Relaxed surfaces of HfZrSnTeRuPt (Pmm2)

Miller indices refer to the conventional cell with roughly a = 4.5 Å, b = 4.5 Å, c = 6.4 Å. A slab's termination, or an adsorbate's site, needn't be the most stable one. Unless it was free, the lattice is the bulk crystal's, which may come from another functional.

A (001) slab (2 Hf, 2 Pt, 2 Ru, 2 Sn, 2 Te and 2 Zr atoms), relaxed in r2SCAN with the first 6 atoms held:
12
Lattice="4.4807 0 0 0 4.4683 0 0 0 26.1075" pbc="T T F"
Sn 2.24 2.234 10.607
Hf 0 0 10.663
Pt 0 2.234 12.246
Te 0 0 13.938
Zr 2.24 2.234 13.862
Ru 2.24 0 15.38
Te 0 0 7.398
Zr 2.24 2.234 7.632
Ru 2.24 0 9.069
Hf 0 0 17.001
Sn 2.24 2.234 17.02
Pt 0 2.234 18.414

A (010) slab (8 Hf, 8 Pt, 8 Ru, 8 Sn, 8 Te and 8 Zr atoms), relaxed in r2SCAN:
48
Lattice="4.4683 0 0 0 12.7235 0 0 0 32.9227" pbc="T T F"
Sn 2.234 12.522 7.536
Zr 2.234 9.576 7.579
Ru 0 11.075 7.77
Te 0 3.36 9.589
Pt 2.234 1.534 9.739
Pt 2.234 7.87 9.709
Hf 0 6.342 9.835
Te 0 9.563 9.845
Hf 0 12.714 9.784
Zr 2.234 3.218 11.881
Ru 0 4.78 11.983
Sn 2.234 6.318 12.016
Zr 2.234 9.568 11.997
Ru 0 11.106 12.031
Sn 2.234 12.68 11.997
Hf 0 0.043 14.227
Pt 2.234 1.624 14.189
Te 0 3.302 14.19
Hf 0 6.392 14.236
Pt 2.234 7.981 14.241
Te 0 9.661 14.253
Zr 2.234 3.234 16.432
Ru 0 4.752 16.445
Sn 2.234 12.704 16.446
Sn 2.234 6.343 16.477
Zr 2.234 9.596 16.49
Ru 0 11.114 16.478
Hf 0 0.03 18.687
Pt 2.234 1.619 18.682
Te 0 3.3 18.67
Hf 0 6.405 18.696
Pt 2.234 7.986 18.734
Te 0 9.664 18.733
Zr 2.234 3.206 20.925
Ru 0 4.744 20.891
Sn 2.234 6.318 20.926
Ru 0 11.142 20.939
Sn 2.234 12.68 20.906
Zr 2.234 9.58 21.042
Te 0 3.201 23.078
Hf 0 6.352 23.139
Hf 0 12.704 23.087
Pt 2.234 1.508 23.214
Pt 2.234 7.895 23.184
Te 0 9.721 23.334
Ru 0 4.713 25.153
Zr 2.234 3.214 25.344
Sn 2.234 6.16 25.387

A (011) slab (4 Hf, 4 Pt, 4 Ru, 4 Sn, 4 Te and 4 Zr atoms), relaxed in r2SCAN with the first 12 atoms held:
24
Lattice="4.4683 0 0 0 7.7813 0 0 0 27.8756" pbc="T T F"
Zr 2.234 1.331 11.174
Hf 0 5.207 11.163
Ru 0 2.572 12.048
Pt 2.234 6.501 12.075
Te 0 0.103 13.049
Sn 2.234 3.872 12.963
Hf 0 2.627 14.827
Zr 2.234 6.532 14.837
Pt 2.234 3.921 15.738
Ru 0 7.774 15.711
Sn 2.234 1.292 16.626
Te 0 5.304 16.712
Zr 2.234 3.987 7.537
Hf 0 7.728 7.68
Pt 2.234 1.29 8.32
Ru 0 5.15 8.441
Sn 2.234 6.448 9.313
Te 0 2.661 9.366
Hf 0 0.075 18.508
Zr 2.234 3.903 18.531
Ru 0 5.251 19.3
Pt 2.234 1.321 19.377
Sn 2.234 6.479 20.082
Te 0 2.713 20.35

A (101) slab (4 Hf, 4 Pt, 4 Ru, 4 Sn, 4 Te and 4 Zr atoms), relaxed in r2SCAN with the first 12 atoms held:
24
Lattice="4.4807 0 0 0 7.7741 0 0 0 27.84" pbc="T T F"
Sn 2.24 1.324 11.156
Te 0 5.088 11.242
Ru 2.24 3.908 12.071
Pt 0 7.757 12.098
Hf 0 2.562 13.017
Zr 2.24 6.435 13.027
Sn 2.24 3.892 14.813
Te 0 7.657 14.899
Ru 2.24 6.476 15.728
Pt 0 2.551 15.755
Zr 2.24 1.229 16.684
Hf 0 5.131 16.673
Te 0 2.58 7.586
Sn 2.24 6.537 7.745
Ru 2.24 1.317 8.415
Pt 0 5.254 8.543
Hf 0 0.07 9.336
Zr 2.24 3.85 9.331
Sn 2.24 6.43 18.457
Te 0 2.486 18.577
Ru 2.24 1.275 19.35
Pt 0 5.119 19.518
Hf 0 7.693 20.17
Zr 2.24 3.82 20.273

A (100) slab (3 Hf, 3 Pt, 3 Ru, 3 Sn, 3 Te and 3 Zr atoms), relaxed in r2SCAN with the first 6 atoms held:
18
Lattice="4.4807 0 0 0 6.3618 0 0 0 26.1707" pbc="T T F"
Sn 2.24 0.048 11.968
Zr 2.24 3.156 11.968
Pt 0 4.772 11.968
Ru 2.24 1.637 14.202
Te 0 3.08 14.202
Hf 0 6.355 14.202
Sn 2.24 0.028 7.377
Zr 2.24 3.144 7.558
Pt 0 4.722 7.691
Ru 2.24 1.671 9.726
Hf 0 6.354 9.725
Te 0 3.042 9.752
Sn 2.24 0.016 16.395
Pt 0 4.792 16.419
Zr 2.24 3.092 16.519
Hf 0 0.139 18.488
Ru 2.24 1.653 18.527
Te 0 3.382 18.927

A (112) slab (5 Hf, 5 Pt, 5 Ru, 5 Sn, 5 Te and 5 Zr atoms), relaxed in r2SCAN with the first 6 atoms held:
30
Lattice="6.3279 0 0 0.0175 8.9729 0 0 0 24.0782" pbc="T T F"
Pt 1.578 0.012 12.02
Zr 3.164 2.273 12.038
Ru 1.586 4.465 11.987
Hf 3.173 6.747 12.025
Sn 6.337 6.707 11.986
Te 6.328 2.327 12.092
Sn 6.188 2.155 7.261
Te 6.201 6.73 7.431
Hf 3.092 2.115 7.663
Pt 1.612 4.365 7.685
Zr 3.116 6.754 7.658
Ru 1.634 8.904 7.669
Zr 0.03 4.524 9.743
Hf 0.069 8.957 9.71
Pt 4.75 2.243 9.773
Ru 4.703 6.693 9.772
Sn 3.222 8.931 9.801
Te 3.207 4.551 9.881
Ru 4.678 2.262 14.232
Sn 3.165 4.49 14.197
Zr 0.045 0.01 14.347
Te 3.214 0.071 14.277
Hf 6.314 4.511 14.289
Pt 4.73 6.74 14.268
Ru 1.656 8.907 16.288
Hf 3.122 2.276 16.37
Pt 1.582 4.493 16.389
Zr 3.078 6.758 16.455
Sn 6.269 2.229 16.628
Te 6.182 6.792 16.717
